Relaxed surfaces of CuIn3P2S2 (P-4m2)

Miller indices refer to the conventional cell with roughly a = 4.1 Å, c = 11.4 Å. A slab's termination, or an adsorbate's site, needn't be the most stable one. Unless it was free, the lattice is the bulk crystal's, which may come from another functional.

A (100) slab (3 Cu, 9 In, 6 P and 6 S atoms), relaxed in r2SCAN+rVV10 with the first 8 atoms held:
24
Lattice="4.0684 0 0 0 11.2015 0 0 0 24.5111" pbc="T T F"
Cu 0 0 11.238
P 2.034 4.095 11.238
In 0 5.601 11.238
S 2.034 10.069 11.238
S 0 1.133 13.273
In 2.034 2.599 13.273
P 0 7.107 13.273
In 2.034 8.603 13.273
P 2.034 3.959 6.833
S 2.034 10.102 7.206
In 0 5.232 7.519
Cu 0 10.814 7.764
In 2.034 2.703 9.049
In 2.034 8.629 9.129
P 0 7.109 9.199
S 0 1.256 9.327
S 2.034 10.099 15.294
Cu 0 0.131 15.365
P 2.034 4.101 15.353
In 0 5.67 15.425
In 2.034 2.09 16.819
In 2.034 8.23 16.92
S 0 0.925 17.569
P 0 6.988 17.634

A (201) slab (6 Cu, 18 In, 12 P and 12 S atoms), relaxed in r2SCAN+rVV10 with the first 18 atoms held:
48
Lattice="4.0684 0 0 0 22.7694 0 0 0 26.1465" pbc="T T F"
Cu 0 10.294 10.971
S 0 0.024 11.173
In 2.034 1.467 11.435
P 2.034 14.323 11.702
In 0 15.805 11.971
P 0 5.902 12.24
In 2.034 7.374 12.508
S 2.034 20.201 12.77
Cu 0 21.316 12.972
S 0 11.045 13.174
In 2.034 12.488 13.436
P 2.034 2.575 13.704
In 0 4.057 13.973
P 0 16.923 14.242
In 2.034 18.395 14.509
S 2.034 8.453 14.771
Cu 0 9.567 14.974
S 0 22.066 15.176
S 0 0.628 6.812
P 2.034 14.958 7.411
In 2.034 1.266 7.996
P 0 6.526 7.976
In 0 16.084 8.299
S 2.034 20.947 8.725
Cu 0 22.101 8.831
In 2.034 7.615 8.909
S 0 11.781 9.241
In 2.034 13.239 9.308
P 2.034 3.225 9.616
In 0 4.764 9.845
P 0 17.691 10.25
In 2.034 19.211 10.412
S 2.034 9.197 10.822
In 2.034 0.782 15.565
P 2.034 13.63 15.723
In 0 15.122 16.075
P 0 5.141 16.258
Cu 0 20.274 16.469
In 2.034 6.607 16.55
In 2.034 11.421 16.842
S 2.034 19.432 16.876
S 0 10.142 17.351
In 0 2.99 17.567
P 2.034 1.609 17.992
In 2.034 17.254 18.061
Cu 0 8.21 18.527
P 0 15.911 18.527
S 2.034 7.469 18.847

A (113) slab (5 Cu, 15 In, 10 P and 10 S atoms), relaxed in r2SCAN+rVV10 with the first 15 atoms held:
40
Lattice="5.7536 0 0 2.8768 14.1407 0 0 0 25.508" pbc="T T F"
Cu 2.877 7.117 10.809
S 4.315 5.342 11.257
In 2.877 3.303 11.501
P 4.315 1.24 11.728
In 5.754 13.31 11.948
P 7.192 11.239 12.168
In 5.754 9.176 12.395
S 7.192 7.137 12.639
Cu 5.754 5.362 13.088
S 1.438 3.587 13.536
In 5.754 1.547 13.78
P 4.315 13.625 14.007
In 2.877 11.554 14.227
P 4.315 9.483 14.447
In 2.877 7.42 14.674
P 4.487 0.969 7.276
P 3.525 5.562 7.477
In 3.153 3.056 7.844
S 7.239 10.9 7.993
In 6.127 13.151 8.163
S 2.036 6.568 8.69
Cu 5.797 9.719 9.04
In 5.602 5.177 9.083
P 1.282 3.084 9.489
In 5.673 1.006 9.586
P 4.286 13.088 9.837
In 2.889 10.983 10.115
S 4.291 8.887 10.315
S 4.258 5.346 14.881
Cu 2.772 3.648 15.502
S 4.293 1.856 15.767
In 5.901 13.881 16.054
P 7.297 11.769 16.358
In 6.154 5.583 16.498
In 5.808 9.671 16.536
P 1.613 7.714 16.924
Cu 0.415 1.682 17.025
S 1.471 3.612 17.346
In 3.821 11.591 17.641
S 4.334 14.065 17.955

A (215) slab (16 Cu, 48 In, 32 P and 32 S atoms), relaxed in r2SCAN+rVV10 with the first 46 atoms held:
128
Lattice="14.4303 0 0 0 18.1946 0 0 0 25.6388" pbc="T T F"
S 9.482 0 11.156
Cu 8.029 7.278 11.164
S 9.482 9.097 11.156
Cu 8.029 16.375 11.164
P 13.502 0.91 11.407
P 13.502 10.007 11.407
P 3.13 1.819 11.627
In 11.767 8.188 11.644
P 3.13 10.917 11.627
In 11.767 17.285 11.644
In 1.388 0 11.87
S 7.15 2.729 11.878
In 1.388 9.097 11.87
S 7.15 11.826 11.878
In 5.438 0.91 12.096
In 5.438 10.007 12.096
Cu 9.176 1.819 12.576
S 10.629 3.639 12.568
Cu 9.176 10.917 12.576
S 10.629 12.736 12.568
P 0.219 4.549 12.819
P 0.219 13.646 12.819
P 4.277 5.458 13.039
P 4.277 14.556 13.039
In 12.914 2.729 13.056
In 12.914 11.826 13.056
In 2.535 3.639 13.282
S 8.297 6.368 13.29
In 2.535 12.736 13.282
S 8.297 15.465 13.29
In 6.585 4.549 13.508
In 6.585 13.646 13.508
Cu 10.323 5.458 13.989
S 11.776 7.278 13.981
Cu 10.323 14.556 13.989
S 11.776 16.375 13.981
P 1.366 8.188 14.232
P 1.366 17.285 14.232
P 5.424 0 14.452
In 14.061 6.368 14.469
P 5.424 9.097 14.452
In 14.061 15.465 14.469
S 9.444 0.91 14.703
In 3.682 7.278 14.695
S 9.444 10.007 14.703
In 3.682 16.375 14.695
P 14.091 9.298 7.025
P 9.959 17.431 6.966
P 14.02 0.21 7.063
In 7.409 4.54 7.186
S 3.767 10.099 7.745
S 3.692 0.953 7.77
In 12.259 16.899 7.917
S 7.24 10.901 8.119
P 11.243 2.924 8.242
In 1.826 8.734 8.178
P 11.213 11.895 8.244
In 1.69 17.785 8.204
S 7.27 1.922 8.344
In 13.009 7.569 8.261
P 0.767 3.773 8.48
P 0.755 12.847 8.477
In 8.896 16.087 8.621
In 9.579 1.154 8.72
Cu 5.594 0.549 8.844
Cu 5.621 9.61 8.873
In 13.474 1.959 8.967
In 13.489 11.048 9.011
S 4.875 4.539 9.1
In 9.374 10.474 9.082
S 4.862 13.622 9.052
In 2.988 2.878 9.252
In 2.982 11.991 9.271
S 8.354 5.501 9.739
Cu 6.727 12.455 9.67
Cu 6.926 3.673 9.819
S 8.306 14.254 9.988
P 12.337 15.448 9.99
In 10.464 4.344 10.107
P 12.291 6.231 10.123
P 1.931 7.252 10.193
In 10.756 13.46 10.152
P 1.943 16.328 10.227
In 0.277 5.28 10.384
In 0.242 14.412 10.361
S 6.011 8.157 10.524
S 6.004 17.239 10.467
In 4.274 6.356 10.643
In 4.274 15.405 10.634
In 7.708 8.152 15.031
In 7.705 17.285 14.982
S 12.886 1.792 15.401
S 12.961 10.856 15.363
Cu 11.474 9.035 15.519
Cu 11.411 18.114 15.559
P 2.482 2.803 15.704
In 4.646 11.106 15.699
In 0.764 0.949 15.837
P 2.418 12.094 15.795
In 8.866 12.088 15.806
In 8.731 2.881 15.943
P 6.318 3.424 16.001
In 0.899 10.013 16.002
P 6.501 12.856 16.023
S 10.562 4.505 16.148
Cu 12.724 3.849 16.216
Cu 12.836 12.903 16.2
S 10.698 13.661 16.165
In 4.517 1.402 16.367
In 2.052 5.005 16.837
S 14.207 14.54 16.77
S 14.033 5.51 16.858
In 5.912 5.693 17.027
In 6.08 15.144 17.148
In 10.21 15.939 17.107
In 9.933 6.685 17.205
P 3.642 15.767 17.176
P 3.677 6.799 17.269
P 7.607 7.478 17.478
Cu 14.032 16.674 17.514
P 7.886 16.798 17.489
Cu 13.675 7.705 17.564
S 11.586 8.313 17.671
S 11.954 17.476 17.692
S 0.981 8.903 18.099
P 3.456 17.759 18.141
S 1.286 18.083 18.07
In 1.894 13.554 18.202

A (213) slab (7 Cu, 21 In, 14 P and 14 S atoms), relaxed in r2SCAN+rVV10 with the first 20 atoms held:
56
Lattice="9.0973 0 0 -1.8195 12.4606 0 0 0 25.4502" pbc="T T F"
Cu 5.458 4.782 10.762
In 2.729 2.047 11.082
S 3.639 6.199 11.084
S 0.91 3.764 11.258
In 7.278 11.411 11.58
P 7.278 0.702 11.738
In 4.549 8.314 12.077
P 2.729 10.057 12.239
Cu 1.819 5.579 12.397
In 8.188 2.844 12.718
S 0 6.996 12.719
S 6.368 4.561 12.894
In 3.639 12.208 13.215
P 3.639 1.499 13.373
In 0.91 9.111 13.712
P -0.91 10.854 13.875
Cu 7.278 6.376 14.033
In 4.549 3.641 14.354
S 5.458 7.793 14.355
S 2.729 5.358 14.529
P 4.403 7.593 7.092
In 1.526 1.416 7.592
S 1.733 4.841 7.706
S 8.141 2.236 7.943
P 3.535 11.527 8.134
Cu 3.374 3.722 8.449
In 5.516 5.859 8.373
In 4.986 9.565 8.532
In 2.441 6.987 8.705
P 0.688 8.723 8.683
Cu 0.151 3.873 9.042
In 6.571 0.94 9.258
S 7.514 5.377 9.647
S 4.762 2.814 9.799
In 1.789 10.699 9.834
P -0.073 12.422 10.028
In -0.736 7.653 10.386
P 6.38 9.237 10.632
In 1.851 0.524 14.914
P 0.126 2.366 15.041
In 6.466 9.829 15.455
P 4.619 11.68 15.626
Cu 3.767 6.996 15.734
S -0.736 6.1 16.049
In 7.148 1.564 16.111
S 1.85 8.778 16.073
In 1.092 4.428 16.181
In 2.385 11.146 16.633
P 5.699 3.473 16.708
Cu -0.185 8.21 16.705
In 6.051 6.233 17.027
P 2.473 0.263 17.44
In 3.58 2.528 17.61
S 6.924 8.691 17.608
S 3.659 6.323 17.968
P 2.389 4.638 18.388

A (312) slab (9 Cu, 27 In, 18 P and 18 S atoms), relaxed in r2SCAN+rVV10 with the first 28 atoms held:
72
Lattice="12.5928 0 0 -5.2577 11.7422 0 0 0 25.4166" pbc="T T F"
P -0.958 8.734 10.64
S 8.299 3.011 10.723
In 0.997 0.447 10.932
In 5.023 6.478 11.022
S 7.685 9.785 11.23
P 4.35 4.062 11.314
Cu 9.964 1.642 11.604
In 1.039 7.513 11.604
P 0.356 5.093 11.894
S 4.356 11.113 11.977
In -2.946 8.548 12.186
In 6.338 2.838 12.276
S 9 6.144 12.484
P 5.664 0.422 12.568
In 2.353 3.873 12.858
Cu 6.021 9.744 12.858
P 1.671 1.453 13.147
S 5.671 7.473 13.231
In -1.631 4.908 13.439
In 2.395 10.94 13.53
S 10.314 2.504 13.738
P 1.721 8.524 13.822
In 3.668 0.233 14.112
Cu 7.335 6.104 14.112
P -2.272 9.555 14.401
S 6.985 3.832 14.485
In -0.317 1.268 14.693
In 3.709 7.299 14.784
P 5.619 3.108 7.225
S -3.718 8.821 7.356
In -4.016 11.429 7.369
P 1.636 4.183 7.743
In 5.645 5.533 7.748
In 2.958 6.256 8.089
S 5.527 9.998 8.124
P 1.641 11.226 8.518
Cu 11.48 0.19 8.685
S -2.271 5.225 8.683
In -2.158 7.654 8.735
In 7.13 1.936 8.782
In 3.615 3.006 8.941
Cu 7.314 8.888 9.066
P 2.949 0.574 9.297
In -0.114 4.247 9.526
S 7.029 6.608 9.543
In 3.623 10.245 9.694
S 11.663 1.836 10.072
P 3.021 7.778 10.094
In -0.23 11.182 10.234
Cu 8.739 5.263 10.339
S 6.529 10.569 14.986
P 3.008 4.864 15.116
Cu 8.774 2.644 15.467
In -0.292 8.392 15.463
P -0.936 5.892 15.727
S 8.292 0.102 15.812
Cu 4.585 10.221 16.038
In 5.095 3.802 16.139
S 7.714 7.082 16.19
In -4.053 9.47 16.162
P 4.427 1.374 16.287
In 0.899 4.214 16.317
In 9.409 5.357 16.752
In 0.82 11.324 16.878
S 4.266 8.254 16.974
P 0.135 2.016 17.172
Cu 5.786 6.666 17.286
In 2.289 0.73 17.407
S 8.911 3.235 17.592
P -0.499 9.418 17.873
S 5.735 4.75 18.243
P -2.593 10.101 18.231

A (113) slab (10 Cu, 30 In, 20 P and 20 S atoms), relaxed in r2SCAN+rVV10:
80
Lattice="5.7536 0 0 0 28.2813 0 0 0 25.7343" pbc="T T F"
S 1.446 26.362 7.475
P 4.408 8.392 7.747
S 4.257 12.503 7.678
P 1.566 22.365 7.718
P 4.48 4.228 8.118
P 1.632 18.223 8.145
In 3.202 10.536 8.331
Cu 5.65 27.556 8.265
In 0.291 24.392 8.35
In 3.218 6.393 8.577
In 0.359 20.334 8.556
In 3.179 2.406 9.125
S 1.349 14.104 9.132
In 0.368 16.325 9.149
S 3.987 0.045 9.326
Cu 5.626 12.333 9.432
Cu 2.575 26.394 9.457
In 2.796 22.602 9.947
S 4.165 24.73 9.923
In 5.651 8.612 9.952
S 1.349 10.617 10.021
P 1.369 6.535 10.274
P 4.291 20.593 10.254
In 5.665 4.48 10.4
In 2.806 18.536 10.421
P 1.318 2.384 10.794
P 4.253 16.487 10.802
In 2.865 14.359 11.057
In 5.721 0.255 11.196
S 4.28 12.35 11.418
S 1.334 26.481 11.404
Cu 5.641 24.658 11.735
Cu 2.798 10.614 11.829
S 1.403 22.942 12.035
S 4.287 8.839 12.115
In 2.819 6.857 12.336
In 5.722 20.894 12.344
P 4.242 4.741 12.517
P 1.455 18.864 12.571
In 2.794 2.681 12.867
In 5.711 16.821 12.867
P 4.242 0.62 13.217
P 1.455 14.779 13.163
In 5.722 12.749 13.39
In 2.819 26.786 13.398
S 4.287 24.804 13.62
S 1.403 10.701 13.699
Cu 2.798 23.029 13.905
Cu 5.641 8.985 14
S 1.334 7.162 14.33
S 4.28 21.293 14.316
In 5.721 5.106 14.538
In 2.865 19.284 14.678
P 1.318 2.977 14.941
P 4.253 17.156 14.932
In 5.665 0.881 15.334
In 2.806 15.107 15.313
P 4.291 13.05 15.481
P 1.369 27.108 15.461
S 1.349 23.026 15.713
S 4.165 8.913 15.811
In 2.796 11.041 15.787
In 5.651 25.031 15.782
Cu 2.575 7.249 16.277
Cu 5.626 21.31 16.303
S 3.987 5.316 16.408
In 3.179 2.955 16.61
In 0.368 17.318 16.586
S 1.349 19.539 16.602
In 0.359 13.309 17.178
In 3.218 27.25 17.157
In 0.291 9.251 17.384
In 3.202 23.107 17.404
Cu 5.65 6.087 17.47
P 4.48 1.134 17.616
P 1.632 15.42 17.589
P 1.566 11.277 18.016
P 4.408 25.251 17.987
S 4.257 21.14 18.056
S 1.446 7.281 18.26

A (113) slab (5 Cu, 15 In, 10 P and 10 S atoms), relaxed in r2SCAN+rVV10 with the first 13 atoms held:
40
Lattice="5.7536 0 0 2.8768 14.1407 0 0 0 25.2861" pbc="T T F"
P 1.438 2.366 10.809
In 5.754 0.303 11.035
S 4.315 12.404 11.28
Cu 2.877 10.629 11.728
S 4.315 8.854 12.176
In 2.877 6.815 12.42
P 4.315 4.752 12.647
In 2.877 2.681 12.867
P 4.315 0.61 13.088
In 5.754 12.688 13.314
S 7.192 10.648 13.558
Cu 5.754 8.873 14.007
S 7.192 7.098 14.455
S 4.405 12.221 7.352
P 4.545 8.281 7.797
Cu 2.863 13.443 8.109
P 4.62 4.232 8.184
In 3.242 10.316 8.346
In 3.269 6.316 8.625
S 4.061 0.068 9.147
In 3.232 2.432 9.087
Cu 5.537 12.283 9.334
S 7.118 10.634 9.911
In 5.701 8.543 10.073
P 1.45 6.509 10.327
In 5.725 4.455 10.539
In 5.756 5.106 14.775
P 1.38 2.954 14.905
In 5.704 0.883 15.258
P 4.282 12.953 15.356
In 2.811 10.899 15.724
S 4.248 8.866 15.778
Cu 2.818 7.154 16.426
In 3.251 3.08 16.581
S 4.223 5.307 16.684
In 6.118 13.142 17.069
In 6.144 8.997 17.433
P 4.496 1.138 17.506
P 7.328 11.153 17.928
S 7.091 6.963 18.075

A (111) slab (8 Cu, 24 In, 16 P and 16 S atoms), relaxed in r2SCAN+rVV10:
64
Lattice="5.7536 0 0 0 23.1301 0 0 0 25.4856" pbc="T T F"
S 4.555 0.333 7.527
S 1.445 12.257 7.72
P 1.674 3.42 7.758
In 3.224 10.232 7.926
In 0.457 21.321 7.855
In 5.718 5.097 7.993
P 3.571 15.931 8.395
P 4.008 6.695 8.572
P 2.02 17.401 8.796
In 0.151 1.756 9.01
Cu 3.253 22.528 9.061
Cu 0.107 11.229 9.176
In 2.693 13.679 9.291
In 2.833 4.657 9.741
S 1.303 9.392 9.767
S 4.396 20.739 9.848
In 5.666 16.319 9.899
S 1.467 23.085 10.278
In 5.518 7.579 10.469
S 4.116 11.806 10.45
In 2.898 18.924 10.66
P 4.388 2.878 10.754
P 1.233 14.507 11.18
Cu 2.684 10.161 11.407
P 1.3 5.786 11.462
Cu 5.749 21.595 11.452
In 3.006 1.111 11.913
P 4.417 17.333 11.891
S 4.204 8.679 12.327
In 5.635 12.705 12.261
S 1.526 20.167 12.412
In 5.715 3.968 12.644
In 2.838 15.584 12.842
S 4.403 22.515 13.074
In 2.758 6.847 13.225
S 1.327 10.873 13.159
P 1.54 2.219 13.595
In 0.129 18.441 13.573
P 4.177 13.766 14.024
Cu 2.872 21.087 14.034
Cu 5.56 9.391 14.078
P 4.11 5.045 14.305
P 1.511 16.674 14.731
In 0.021 0.628 14.825
S 1.239 7.746 15.035
In 2.641 11.973 15.017
S 4.344 19.597 15.207
In 2.789 3.233 15.587
S 1.519 21.943 15.638
S 4.18 10.16 15.719
In 5.71 14.895 15.745
In 5.57 5.873 16.195
Cu 2.984 8.323 16.31
Cu 0.376 20.154 16.425
In 3.028 17.796 16.476
P 4.897 2.151 16.689
P 1.132 12.857 16.913
P 0.694 3.621 17.09
In 2.841 14.455 17.492
In 0.347 9.32 17.559
In 3.334 21.361 17.63
P 4.551 16.132 17.727
S 4.321 7.295 17.766
S 1.678 19.219 17.959

A (112) slab (4 Cu, 12 In, 8 P and 8 S atoms), relaxed in r2SCAN+rVV10 with the first 14 atoms held:
32
Lattice="5.7536 0 0 0 12.5928 0 0 0 25.9475" pbc="T T F"
In 0 2.353 11.101
Cu 2.877 8.65 11.101
P 1.438 0.356 11.692
S 4.315 6.985 11.863
In 0 10.961 12.288
In 2.877 5.023 12.472
S 1.438 9 12.897
P 4.315 3.035 13.068
In 2.877 1.039 13.66
Cu 0 7.335 13.66
P 4.315 11.635 14.251
S 1.438 5.671 14.422
In 2.877 9.647 14.847
In 0 3.709 15.031
S 1.893 11.332 7.813
In 0.113 0.175 8.313
P 4.269 1.833 8.986
Cu 0.476 10.102 9.112
S 1.554 8.139 9.263
In 3.071 12.367 9.883
S 4.37 10.276 10.335
P 1.647 4.181 10.373
In 0.415 6.331 10.357
S 4.457 7.896 15.493
Cu 3.309 6.018 15.633
P 1.419 1.666 15.676
In 0.078 12.145 16.245
S 4.304 4.452 16.928
P 1.249 9.958 16.904
In 3.36 2.215 17.168
In 2.919 11.371 17.874
P 4.604 0.425 18.432

A (001) slab (4 Cu, 12 In, 8 P and 8 S atoms), relaxed in r2SCAN+rVV10 with the first 18 atoms held:
32
Lattice="5.7536 0 0 0 5.7536 0 0 0 36.743" pbc="T T F"
In 0 0 12.771
In 2.877 2.877 12.771
P 4.315 1.438 14.277
P 1.438 4.315 14.277
In 2.877 0 15.773
In 0 2.877 15.773
S 1.438 1.438 17.239
S 4.315 4.315 17.239
Cu 0 0 18.372
Cu 2.877 2.877 18.372
S 4.315 1.438 19.504
S 1.438 4.315 19.504
In 2.877 0 20.97
In 0 2.877 20.97
P 1.438 1.438 22.466
P 4.315 4.315 22.466
In 0 0 23.972
In 2.877 2.877 23.972
Cu 0 0 8.179
S 4.25 1.503 8.253
S 1.503 4.25 8.253
In 2.877 0 9.75
In 0 2.877 9.75
P 1.44 1.44 11.263
P 4.314 4.314 11.263
P 4.316 1.437 25.48
P 1.437 4.316 25.48
In 2.877 0 26.993
In 0 2.877 26.993
S 1.374 1.374 28.49
S 4.38 4.38 28.49
Cu 2.877 2.877 28.564
